Relaxed structures: amorphous SiO2/HfO2 with an oxide layer of 75% Mo and 25% Al

Each slab has the added oxide between SiO2 below and HfO2 above. Learned potentials melted, quenched and relaxed it. DFT then relaxed only its middle, for up to 12 steps.

A slab (Al2Hf24Mo6O117Si24), relaxed in r2SCAN:
173
Lattice="10.5 0 0 0 10.5 0 0 0 30" pbc="T T F"
O 0.84 8.941 5.099
O 9.098 7.178 5.341
O 5.346 7.885 5.418
O 3.725 9.862 5.362
O 8.989 4.465 5.603
O 6.382 10.398 5.552
O 1.665 0.791 5.665
O 8.192 1.866 5.758
O 2.261 3.598 5.83
O 4.191 5.452 5.794
O 6.791 5.821 5.818
Si 2.143 9.735 5.803
Si 9.937 8.491 5.878
Si 5.168 9.394 5.985
O 8.937 9.77 5.967
Si 8.383 5.905 6.088
Si 5.375 6.476 6.216
Si 7.77 0.373 6.266
Si 1.586 2.216 6.428
Si 9.028 3.075 6.455
O 0.037 2.566 6.634
Si 2.922 4.879 6.622
O 1.899 6.135 6.861
O 2.336 8.826 7.164
O 10.449 7.977 7.332
Si 1.474 7.513 7.64
O 5.347 9.317 7.614
O 8.534 5.994 7.713
O 2.355 1.893 7.814
O 5.153 6.781 7.813
O 7.542 0.557 7.862
O 8.458 3.424 7.953
O 3.437 4.273 8.053
Si 5.214 8.133 8.729
Si 8.52 4.809 8.823
Si 2.932 2.97 8.868
O 1.572 7.224 9.22
Si 7.332 10.323 9.342
O 6.567 8.832 9.51
O 9.864 4.85 9.72
O 4.007 2.199 9.787
O 1.644 3.262 9.814
O 4.059 8.052 9.772
O 7.285 4.962 9.882
O 8.802 10.087 9.95
O 6.687 0.973 10.32
Si 1.218 7.675 10.737
O 0.497 9.107 10.664
O 0.071 1.269 10.923
O 3.685 10.313 11.026
Si 9.956 10.262 11.052
Si 3.765 1.419 11.209
Si 1.087 2.518 11.158
Si 3.833 8.728 11.224
Si 10.174 5.072 11.305
Si 7.315 4.826 11.518
O 0.469 6.456 11.475
O 2.504 7.964 11.664
Si 6.571 1.692 11.781
O 2.402 1.937 11.904
O 7.079 3.247 11.853
O 0.389 3.755 11.938
O 5.008 1.815 12.115
O 8.77 5.227 12.079
O 6.36 5.996 12.169
O 5.048 8.342 12.187
O 9.431 9.94 12.557
O 7.234 0.712 12.903
Si 6.156 7.43 12.916
O 7.401 8.434 13.145
Si 8.067 9.909 13.418
O 0.346 1.186 14.131
O 2.776 7.87 14.172
O 5.501 7.091 14.402
O 4.757 1.38 14.543
O 8.243 10.036 15.068
O 9.149 3.211 15.184
O 7.851 5.79 15.19
Mo 3.984 7.632 15.285
O 6.855 2.976 15.392
Mo 0.046 2.16 15.476
O 4.258 9.538 15.507
O 1.37 3.36 15.673
Mo 5.313 2.241 15.862
O 3.245 6.185 16.081
O 4.226 3.647 16.2
Mo 7.939 4.5 16.263
O 2.809 1.304 16.632
O 1.716 9.302 16.626
O 9.558 8.214 16.923
Mo 8.32 9.35 16.86
Mo 3.175 10.077 16.914
O 10.397 1.199 17.001
O 6.866 8.473 17.231
O 5.476 1.071 17.25
Hf 2.57 3.328 17.28
O 9.354 4.812 17.322
O 6.552 4.691 17.374
O 3.975 8.104 17.407
Al 2.798 6.564 17.758
O 1.801 5.02 17.991
O 8.597 10.359 18.38
O 3.501 10.306 18.756
O 1.392 2.655 18.918
O 3.989 3.011 18.876
O 4.131 6.156 18.917
O 1.789 7.291 18.981
O 9.35 2.875 19.067
Hf 10.454 4.609 19.137
Hf 5.381 8 19.139
Hf 10.414 1.116 19.181
O 6.529 2.82 19.205
O 6.673 6.43 19.221
O 0.8 9.762 19.309
O 6.112 9.884 19.3
Hf 5.238 1.219 19.378
Hf 5.498 4.617 19.374
O 9.846 6.52 19.352
Al 0.249 8.053 19.664
O 3.889 8.23 20.535
O 9.124 8.44 20.506
Hf 2.679 2.934 20.593
Hf 7.99 2.878 20.608
Hf 2.776 6.418 20.627
Hf 8.147 6.528 20.609
Hf 2.476 9.915 20.564
Hf 7.75 9.919 20.58
O 9.05 1.016 20.701
O 9.057 4.658 20.732
O 3.788 1.181 20.798
O 3.896 4.624 20.838
O 1.328 4.713 20.856
O 1.266 1.19 20.989
O 6.532 1.172 21.069
O 6.586 4.618 21.058
O 6.625 8.131 21.05
O 1.327 8.104 21.159
O 2.468 2.911 22.71
O 7.717 2.922 22.701
O 2.47 6.417 22.708
O 7.72 6.408 22.701
O 2.466 9.913 22.709
O 7.715 9.91 22.701
O 5.19 2.915 22.896
O 10.443 2.915 22.896
O 5.193 6.414 22.894
O 10.446 6.416 22.901
O 5.189 9.915 22.897
O 10.44 9.915 22.895
Hf 1.06 1.165 23.192
Hf 6.306 1.165 23.184
Hf 1.062 4.665 23.192
Hf 6.314 4.664 23.187
Hf 1.062 8.166 23.194
Hf 6.309 8.165 23.184
Hf 3.728 2.913 24.292
Hf 8.975 2.914 24.285
Hf 3.73 6.413 24.29
Hf 8.975 6.412 24.288
Hf 3.725 9.913 24.293
Hf 8.973 9.913 24.285
O 7.683 1.166 24.65
O 2.434 1.163 24.663
O 4.876 1.164 24.716
O 10.123 1.164 24.714
O 2.439 4.666 24.662
O 4.881 4.663 24.714
O 7.686 4.666 24.663
O 10.128 4.662 24.716
O 2.436 8.166 24.665
O 4.879 8.163 24.713
O 7.684 8.162 24.653
O 10.125 8.166 24.717

A slab (Al2Hf24Mo6O117Si24), relaxed in r2SCAN:
173
Lattice="10.5 0 0 0 10.5 0 0 0 30" pbc="T T F"
O 9.739 0.756 5.051
O 1.187 9.284 5.181
O 9.006 8.667 5.379
O 8.738 3.546 5.478
O 8.251 6.157 5.463
Si 10.173 9.781 5.637
O 2.245 6.961 5.838
O 3.973 8.956 5.78
O 6.047 0.08 5.896
Si 9.345 2.083 5.962
O 5.645 2.652 5.988
O 3.972 4.904 5.987
O 6.487 8.022 6.049
Si 2.411 8.58 6.053
Si 8.047 7.609 6.176
Si 8.325 4.835 6.4
O 3.032 2.526 6.506
Si 5.438 9.182 6.456
O 0.265 2.458 6.628
Si 4.377 3.445 6.619
Si 6.451 1.424 6.7
O 8.058 1.578 6.822
Si 2.793 5.747 6.766
O 1.712 4.614 7.238
O 6.914 4.845 7.246
Si 1.647 2.975 7.26
O 10.213 9.863 7.258
O 9.506 5.06 7.512
O 2.159 9.079 7.589
O 8.411 7.379 7.785
O 3.34 6.514 8.079
O 5.422 9.258 8.099
O 5.941 1.275 8.233
O 4.755 3.789 8.18
O 0.404 7.352 8.182
Si 0.667 8.96 8.202
Si 9.608 6.411 8.411
Si 6.05 4.673 8.627
O 1.731 2.239 8.69
Si 5.805 10.447 9.13
O 5.481 5.981 9.384
O 7.104 3.946 9.606
Si 3.909 6.366 9.574
O 0.491 9.335 9.756
O 7.252 10.201 9.817
O 10.414 3.539 9.98
O 9.573 6.054 9.977
Si 1.103 2.451 10.151
O 3.044 5.235 10.326
O 4.782 0.202 10.384
O 3.804 7.673 10.534
O 0.57 1.123 10.848
Si 10.004 4.802 10.92
O 7.932 1.999 11.088
Si 7.399 3.54 11.146
Si 0.144 10.117 11.111
Si 7.758 0.407 11.192
O 2.208 2.968 11.19
Si 2.368 4.519 11.614
O 9.105 10.121 11.571
O 8.672 4.395 11.746
O 0.837 5.125 11.811
Si 5.048 0.058 11.984
O 6.077 3.791 11.992
Si 4.067 7.674 12.153
O 6.618 0.172 12.322
O 0.92 9.463 12.387
O 4.542 9.156 12.544
O 5.108 6.557 12.583
O 4.246 1.209 12.86
O 3.333 4.553 12.874
Al 5.053 4.85 12.902
O 2.61 7.541 12.953
O 10.234 7.385 13.687
Mo 1.203 8.345 13.875
Mo 3.232 1.149 14.404
O 1.927 2.464 14.427
O 2.678 10.012 14.422
O 5.739 4.437 14.511
O 0.454 4.736 14.982
O 0.362 9.5 15.148
O 8.166 5.491 15.202
Si 1.669 3.768 15.434
O 1.624 7.229 15.379
Hf 9.959 6.33 15.542
O 2.968 4.628 15.728
O 4.188 1.427 15.769
Mo 6.93 4.193 15.777
O 4.379 7.26 16.248
O 6.562 2.485 16.256
O 8.814 3.361 16.305
Al 2.935 6.309 16.273
O 1.04 2.979 16.776
O 5.716 9.98 16.916
O 9.881 7.91 17.024
Mo 0.321 9.646 17.033
O 1.931 0.065 17.069
O 6.197 5.007 17.145
O 9.652 0.315 17.267
O 7.347 7.353 17.347
O 9.725 5.456 17.443
Hf 5.431 8.171 17.54
Mo 10.005 3.64 17.593
Hf 5.955 1.221 17.794
O 2.329 6.194 17.876
Mo 8.632 7.062 18.663
O 7.329 0.438 18.905
O 9.193 2.77 18.877
O 4.024 9.042 18.863
O 0.898 9.217 18.854
Hf 2.599 0.038 19.002
O 4.258 1.319 19.044
O 6.369 3.001 19.037
O 0.744 4.118 19.158
Hf 5.891 5.021 19.198
O 4.05 4.236 19.31
O 7.879 5.597 19.386
O 5.234 6.908 19.418
Hf 2.332 5.276 19.557
O 10.243 6.946 19.631
O 7.984 8.378 19.586
O 1.54 1.356 19.948
Hf 4.637 2.622 20.66
Hf 7.803 2.845 20.676
O 2.47 6.927 20.701
Hf 4.239 8.183 20.685
Hf 0.743 8.292 20.701
Hf 7.734 10.229 20.675
Hf 0.492 2.793 20.753
O 9.059 1.36 20.952
O 2.546 9.479 21.018
O 6.217 1.511 21.143
O 2.332 3.824 21.196
O 9.383 4.018 21.242
O 5.984 4.207 21.154
O 5.895 9.302 21.174
O 9.59 9.336 21.212
O 0.692 2.855 22.834
O 4.217 2.856 22.836
O 7.705 2.853 22.839
O 0.707 8.106 22.832
O 4.227 8.107 22.829
O 7.717 8.104 22.834
O 0.708 0.133 23.025
O 4.213 0.135 23.023
O 7.711 0.135 23.032
O 0.71 5.381 23.032
O 4.215 5.382 23.032
O 7.711 5.384 23.038
Hf 2.46 4.275 23.316
Hf 5.963 4.269 23.325
Hf 9.457 4.269 23.322
Hf 2.461 9.524 23.309
Hf 5.963 9.52 23.313
Hf 9.459 9.519 23.315
Hf 0.704 1.607 24.417
Hf 4.209 1.605 24.417
Hf 7.707 1.606 24.424
Hf 0.713 6.858 24.418
Hf 4.218 6.86 24.417
Hf 7.715 6.86 24.424
O 2.458 0.465 24.835
O 5.955 0.46 24.84
O 9.46 0.46 24.842
O 2.452 2.905 24.784
O 5.957 2.903 24.802
O 9.451 2.903 24.8
O 2.464 5.718 24.841
O 5.962 5.715 24.849
O 9.466 5.713 24.846
O 2.468 8.158 24.781
O 5.968 8.157 24.792
O 9.464 8.156 24.795

A slab (Al2Hf24Mo6O117Si24), relaxed in r2SCAN:
173
Lattice="10.5 0 0 0 10.5 0 0 0 30" pbc="T T F"
O 8.508 2.124 5.237
O 8 7.351 5.248
O 0.157 7.94 5.205
O 2.84 7.321 5.287
O 0.565 1.267 5.392
O 2.162 9.77 5.402
O 5.884 2.443 5.477
O 5.411 6.386 5.452
O 3.276 1.653 5.608
O 7.429 4.682 5.606
O 9.048 9.944 5.603
Si 1.643 8.293 5.785
Si 9.534 1 5.87
Si 7.337 3.072 5.911
Si 6.974 6.236 5.924
Si 9.2 8.319 5.854
Si 1.981 0.748 6.017
Si 3.934 6.487 6.147
Si 4.66 1.943 6.427
O 3.195 5.057 6.372
O 4.979 0.571 7.242
O 1.437 8.235 7.381
O 9.583 1.3 7.474
O 7.467 2.858 7.519
O 4.41 3.12 7.516
O 7.012 6.582 7.525
O 9.196 7.953 7.457
O 4.149 7.168 7.588
O 1.915 0.639 7.662
Si 3.121 4.091 7.66
O 1.792 3.168 7.792
O 7.395 0.229 8.089
Si 8.22 1.629 8.277
Si 5.835 0.018 8.495
Si 8.152 7.243 8.485
Si 1.863 1.843 8.754
O 5.356 9.026 8.869
O 3.131 4.95 9.011
Si 4.305 7.812 9.049
Si 1.411 8.288 8.965
O 8.673 6.027 9.429
O 7.7 8.39 9.54
O 2.923 8.521 9.506
O 0.901 6.861 9.554
O 3.203 1.88 9.696
O 0.459 9.396 9.68
O 5.768 0.959 9.803
O 0.667 1.803 9.831
O 8.474 2.136 9.765
O 4.631 6.632 10.169
Si 3.635 5.339 10.488
Si 8.621 5.771 11.04
O 4.188 3.938 11.14
Si 3.564 2.412 11.205
Si 0.98 6.58 11.159
Si 7.697 8.605 11.151
Si 8.377 2.698 11.275
O 8.016 4.289 11.342
Si 0.17 9.373 11.289
Si 6.044 0.775 11.383
O 2.385 5.823 11.422
Si 0.717 1.764 11.461
O 10.162 5.744 11.583
O 9.081 9.331 11.583
O 6.517 9.688 11.591
O 7.768 7.036 11.699
O 7.206 1.778 11.943
O 0.897 8.045 11.902
O 0.749 0.217 11.96
O 4.61 1.373 11.951
O 2.103 2.463 11.956
O 9.839 2.462 11.97
O 5.54 5.199 13.563
O 6.808 8.311 14.223
O 9.417 7.186 14.382
O 2.93 1.3 14.556
O 7.934 3.542 14.611
O 1.627 6.657 14.707
O 5.337 2.665 14.887
Mo 5.986 4.51 15.023
Mo 7.857 7.601 15.317
Mo 0.479 7.605 15.477
O 5.498 10.475 15.632
Mo 4.168 1.468 15.665
O 7.301 5.918 15.714
O 8.354 0.816 15.83
O 1.283 9.16 15.869
Mo 8.384 2.57 16.021
O 4.817 5.007 16.13
O 4.071 7.86 16.191
O 9.001 8.827 16.151
O 9.931 2.964 16.789
Mo 4.968 9.148 16.792
O 3.419 10.358 16.86
O 3.562 2.467 16.983
O 0.181 6.882 17.05
O 7.059 2.959 17.129
O 6.676 8.261 17.052
Al 8.959 10.211 17.267
O 0.06 0.427 17.45
Al 1.673 10.167 17.365
O 8.238 0.773 18.546
O 1.988 0.957 18.732
Hf 0.087 2.208 18.742
O 1.721 8.896 18.718
O 8.894 8.877 18.75
O 4.828 9.03 18.69
O 5.259 1.096 18.833
O 8.74 6.292 18.82
O 1.697 3.459 18.867
O 5.241 6.51 18.927
O 5.234 3.614 18.988
O 1.804 6.329 18.955
Hf 3.547 2.321 19.144
O 8.812 3.288 19.112
Hf 0.006 7.399 19.133
Hf 7.096 7.424 19.088
Hf 6.918 2.326 19.203
Hf 3.445 7.413 19.317
O 10.416 0.808 20.296
Hf 8.688 10.196 20.347
Hf 1.707 4.82 20.408
Hf 8.795 4.827 20.405
Hf 5.275 4.984 20.428
Hf 1.717 10.198 20.399
Hf 5.211 10.278 20.397
O 7.048 6.041 20.608
O 10.477 6.034 20.62
O 6.936 8.776 20.626
O 3.491 0.831 20.679
O 6.98 0.84 20.724
O 3.444 3.526 20.833
O 3.506 6.039 20.751
O 0.033 8.771 20.798
O 3.435 8.772 20.828
O 0.06 3.527 20.871
O 6.97 3.553 20.873
O 1.737 4.663 22.509
O 5.234 4.67 22.506
O 8.736 4.664 22.504
O 1.738 9.912 22.508
O 5.235 9.919 22.504
O 8.732 9.915 22.505
O 1.735 2.135 22.7
O 5.234 2.142 22.699
O 8.736 2.138 22.701
O 1.735 7.385 22.702
O 5.235 7.392 22.705
O 8.735 7.387 22.695
Hf 3.484 3.255 22.99
Hf 6.986 3.256 22.987
Hf 10.486 3.251 22.99
Hf 3.484 8.504 22.992
Hf 6.986 8.506 22.988
Hf 10.486 8.501 22.987
Hf 1.734 0.665 24.092
Hf 5.234 0.669 24.089
Hf 8.734 0.666 24.09
Hf 1.734 5.915 24.093
Hf 5.234 5.918 24.093
Hf 8.735 5.918 24.087
O 3.484 1.815 24.516
O 6.984 1.816 24.514
O 10.485 1.813 24.519
O 3.486 4.623 24.465
O 6.985 4.624 24.461
O 10.485 4.621 24.461
O 3.483 7.064 24.52
O 6.988 7.066 24.515
O 10.482 7.064 24.516
O 3.486 9.873 24.465
O 6.985 9.874 24.463
O 10.483 9.871 24.459

A slab (Al2Hf24Mo6O117Si24), relaxed in r2SCAN:
173
Lattice="10.5 0 0 0 10.5 0 0 0 31" pbc="T T F"
O 2.934 7.616 5.426
O 2.021 5.082 5.579
O 2.283 10.496 5.794
O 10.009 3.853 5.944
O 4.697 5.555 5.984
Si 3.159 6.142 6.109
O 1.854 2.555 6.199
O 7.084 4.106 6.2
Si 2.674 8.983 6.308
Si 1.091 3.98 6.377
O 6.705 0.15 6.558
Si 2.622 1.268 6.777
O 4.266 1.364 6.765
Si 8.585 3.684 6.791
O 9.384 10.019 6.754
Si 6.032 5.204 6.874
O 4.204 9.258 6.885
O 8.49 2.088 7.135
O 6.965 6.523 7.127
O 1.292 8.655 7.139
Si 5.177 0.056 7.164
Si 8.154 0.487 7.285
O 9.471 7.399 7.357
Si 10.236 8.835 7.55
O 2.877 6.383 7.697
O 1.141 4.42 7.944
O 8.774 4.814 7.971
Si 8.352 6.4 7.99
O 2.164 1.002 8.337
O 5.543 4.683 8.347
O 5.476 10.496 8.727
Si 2.068 5.465 8.76
O 8.065 0.122 8.864
O 10.206 9.215 9.131
O 8.012 6.86 9.495
O 3.194 4.691 9.604
Si 4.798 4.826 9.748
O 1.134 6.386 9.694
Si 2.399 1.2 9.93
Si 9.105 10.068 9.957
Si 5.272 0.371 10.298
O 3.969 1.325 10.293
O 1.759 2.613 10.414
O 5.112 6.237 10.469
O 9.751 0.875 10.662
O 5.263 3.649 10.741
O 1.838 10.365 10.675
O 6.594 1.091 10.93
Si 8.306 7.348 11.008
O 8.472 8.982 11.003
Si 0.717 6.457 11.263
O 4.939 9.686 11.377
O 9.62 6.532 11.493
Si 1.743 3.426 11.844
O 1.216 7.929 11.797
O 1.281 5.014 11.852
Si 5.549 6.451 12.023
O 7.089 6.95 11.995
Si 1.461 9.533 12.029
Si 10.055 1.294 12.219
Si 4.872 3.606 12.325
Si 7.006 1.442 12.469
O 3.256 3.346 12.495
O 0.584 2.517 12.577
O 8.576 1.829 12.683
O 4.574 7.531 12.691
Si 4.331 9.113 12.779
O 0.251 10.383 12.757
O 5.297 5.082 12.868
O 5.873 2.503 12.991
O 2.782 9.557 12.962
O 6.897 0.093 13.352
O 4.893 9.552 14.253
O 8.071 8.433 14.549
O 2.728 6.703 14.886
Mo 7.001 9.775 15.024
O 3.604 4.054 15.524
O 0.059 8.262 15.555
O 8.047 0.377 15.727
Al 3.949 10.142 15.681
O 3.296 1.238 15.778
O 9.594 2.463 15.754
Al 1.728 7.86 15.876
O 8.927 6.048 16.005
Mo 3.484 5.706 16.19
Mo 9.017 7.684 16.338
O 2.778 9.095 16.282
O 7.268 4.019 16.405
O 5.043 6.299 16.353
O 5.594 10.287 16.462
O 7.263 8.442 16.757
Hf 3.194 2.657 16.997
O 1.265 3.47 17.115
O 1.764 6.523 17.089
Mo 10.095 2.645 17.341
O 5.159 2.665 17.593
Mo 6.828 3.215 17.806
O 10.441 1.103 18.028
O 3.306 4.741 18.045
O 9.463 7.752 18.077
O 8.038 1.877 18.197
Hf 6.184 9.389 18.191
O 9.643 4.312 18.271
O 4.707 8.216 18.382
Hf 1.073 5.245 18.5
O 3.04 1.826 18.949
O 5.295 0.431 19.348
O 7.011 4.238 19.253
O 7.872 9.555 19.309
O 2.34 6.452 19.832
O 1.613 3.86 19.884
Hf 8.804 0.863 20.003
O 10.335 6.108 19.973
Hf 3.708 4.579 20.112
Hf 3.814 7.978 20.113
Hf 9.139 8.114 20.232
O 10.213 10.004 20.174
Mo 3.954 1.06 20.314
Hf 8.831 4.648 20.299
O 7.842 6.497 20.338
O 9.665 2.726 20.352
O 4.906 6.152 20.369
O 2.906 9.897 20.379
O 4.644 2.916 20.715
O 5.534 8.651 21.032
O 0.347 8.096 21.516
O 7.719 0.631 21.594
Hf 0.894 2.958 21.616
Hf 1.287 6.343 21.63
O 2.376 1.393 21.725
Hf 6.364 6.853 21.688
Hf 0.991 10.063 21.751
O 2.708 4.683 21.879
O 4.86 0.809 22.003
O 7.811 4.051 21.983
O 3.066 7.689 22.003
O 7.968 8.472 21.98
O 10.369 4.699 22.071
O 10.409 1.21 22.225
Hf 6.338 9.932 22.672
O 5.311 5.211 22.862
Hf 6.213 3.223 22.957
O 7.691 6.359 23.255
O 5.658 7.902 23.448
O 2.131 9.711 23.446
O 1.766 3.067 23.572
O 1.985 6.326 23.586
O 10.142 9.686 23.57
Hf 3.342 1.075 23.708
O 7.049 1.691 23.78
Hf 8.981 4.754 23.826
O 10.027 6.545 23.824
Hf 8.948 0.932 23.86
O 4.39 2.893 23.861
Hf 3.285 4.687 23.886
Hf 3.573 8.111 23.895
O 9.636 2.85 24.065
O 4.569 10.035 24.133
Hf 8.644 8.054 24.231
O 7.641 9.848 24.229
O 7.072 4.267 24.605
Hf 6.198 6.131 24.684
O 4.203 6.278 24.946
Hf 0.949 9.784 25.159
Hf 0.773 2.899 25.265
Hf 0.888 6.437 25.285
O 2.161 1.116 25.371
O 2.242 8.163 25.525
O 10.157 0.934 25.553
O 2.154 4.542 25.594
O 10.178 4.725 25.606
O 7.474 7.258 25.636
O 10.215 8.195 25.71

A slab (Al2Hf24Mo6O117Si24), relaxed in r2SCAN:
173
Lattice="10.5 0 0 0 10.5 0 0 0 30" pbc="T T F"
O 0.076 7.246 5.033
O 2.615 6.814 5.208
O 3.907 4.44 5.613
O 7.717 6.801 5.562
O 5.443 2.107 5.699
O 1.752 9.341 5.674
O 6.523 4.466 5.75
Si 1.427 7.761 5.784
O 3.986 0.092 5.859
O 5.176 6.732 5.851
Si 3.738 6.014 6.041
Si 9.23 7.217 5.962
O 6.92 10.473 6.045
O 9.103 8.836 6.147
Si 5.208 3.607 6.176
Si 6.545 5.991 6.318
Si 5.449 0.635 6.379
Si 2.524 10.424 6.606
O 1.488 1.186 6.832
Si 8.323 10.082 6.815
O 9.348 0.839 7.017
O 10.342 3.313 7.046
O 9.539 5.99 7.006
O 1.266 7.563 7.401
Si 0.108 1.765 7.527
O 3.376 6.123 7.626
O 5.057 3.62 7.793
Si 10.142 4.735 7.827
O 5.37 0.556 7.998
O 6.45 5.825 7.968
O 2.964 9.984 8.125
O 7.96 9.428 8.242
O 1.083 5.178 8.437
Si 2.001 6.512 8.397
Si 5.653 4.68 8.856
Si 4.172 0.146 9.004
O 0.235 1.952 9.103
O 9.217 4.497 9.156
O 3.727 1.567 9.648
O 6.749 3.716 9.575
Si 8.542 9.399 9.768
O 2.269 7.084 9.893
O 9.948 10.193 9.939
O 4.571 5.054 9.979
Si 8.015 4.435 10.227
O 4.574 9.647 10.196
O 8.946 7.908 10.275
Si 0.15 1.05 10.427
O 7.441 5.897 10.636
O 7.424 9.992 10.785
O 1.633 0.957 11.007
Si 3.047 1.723 11.102
Si 8.262 7.011 11.446
O 3.15 3.293 11.485
Si 4.119 4.603 11.465
Si 2.495 7.14 11.511
O 9.853 1.744 11.611
O 8.336 3.727 11.629
Si 4.207 9.731 11.789
O 3.427 5.925 12.038
O 3.101 8.562 12.001
O 3.781 0.755 12.169
O 1.128 6.857 12.312
Si 7.082 9.507 12.313
Si 9.595 3.107 12.419
O 0.295 4.223 12.391
O 7.338 7.918 12.375
O 5.386 4.3 12.456
O 9.206 6.276 12.506
O 5.519 9.566 12.684
Si 0.146 5.754 12.951
O 8.005 10.333 13.322
O 9.215 2.69 13.911
O 6.537 2.085 14.011
Mo 5.883 3.712 14.152
O 0.229 5.675 14.584
Hf 8.303 1.14 14.727
O 2.11 3.699 14.772
O 4.528 3.554 15.11
O 6.93 4.809 15.131
O 10.117 0.375 15.405
Mo 1.074 4.512 15.805
O 7.132 10.172 15.938
O 2.83 7.604 16.027
O 0.071 8.2 16.025
O 0.086 3.304 16.418
O 7.644 2.193 16.464
O 7.344 7.499 16.578
Mo 0.061 9.733 16.709
Hf 7.031 5.524 17.088
O 4.989 6.371 17.052
O 5.095 1.428 17.286
O 2.125 5.252 17.295
Mo 7.077 9.078 17.312
Mo 3.321 6.767 17.395
O 1.65 10.038 17.418
O 8.791 5.061 17.589
O 8.935 9.882 17.68
Mo 6.493 2.221 17.791
O 5.811 3.969 17.904
O 5.462 9.223 17.964
O 3.079 7.932 18.794
O 6.811 0.673 19.125
O 7.777 2.946 19.143
O 3.268 2.952 19.171
O 7.575 8.515 19.179
O 0.277 3.316 19.301
O 6.908 5.772 19.285
O 0.213 8.556 19.29
O 3.853 5.575 19.411
O 0.332 5.798 19.432
O 3.772 0.181 19.541
O 0.22 0.561 19.472
Hf 9.155 4.534 19.528
Hf 1.919 9.836 19.58
Hf 1.995 4.403 19.69
Al 5.441 4.747 19.754
Hf 9.136 9.733 19.8
Al 5.404 10.027 19.775
O 5.514 3.178 20.636
O 5.38 8.407 20.614
Hf 3.676 1.902 20.77
Hf 3.717 7.146 20.827
Hf 0.283 7.189 20.839
Hf 7.207 7.193 20.801
Hf 0.227 2.034 20.892
Hf 7.255 2.023 20.889
O 2.066 8.397 21.042
O 9.006 3.164 21.212
O 8.884 5.857 21.164
O 9.001 8.335 21.22
O 1.959 0.625 21.275
O 5.553 0.625 21.298
O 8.845 0.608 21.271
O 1.952 3.16 21.28
O 2.044 5.853 21.294
O 5.48 5.885 21.318
O 0.225 1.763 22.973
O 3.716 1.763 22.972
O 7.222 1.758 22.97
O 0.228 7.01 22.954
O 3.712 7.011 22.955
O 7.222 7.005 22.952
O 7.224 9.731 23.149
O 0.224 4.481 23.166
O 3.724 4.482 23.166
O 7.223 4.476 23.156
O 0.226 9.735 23.156
O 3.722 9.735 23.156
Hf 5.474 0.348 23.448
Hf 8.975 0.348 23.449
Hf 1.973 5.598 23.444
Hf 5.474 5.593 23.439
Hf 8.974 5.592 23.439
Hf 1.974 0.354 23.453
Hf 0.225 8.258 24.54
Hf 3.722 8.26 24.541
Hf 7.224 8.257 24.535
Hf 0.223 3.011 24.56
Hf 3.723 3.012 24.559
Hf 7.223 3.009 24.556
O 1.973 1.716 24.935
O 5.474 1.713 24.926
O 8.973 1.711 24.928
O 1.972 6.966 24.919
O 5.472 6.964 24.906
O 8.975 6.961 24.907
O 1.974 4.16 24.979
O 5.477 4.158 24.978
O 8.97 4.156 24.977
O 1.974 9.408 24.972
O 5.476 9.404 24.967
O 8.972 9.401 24.965
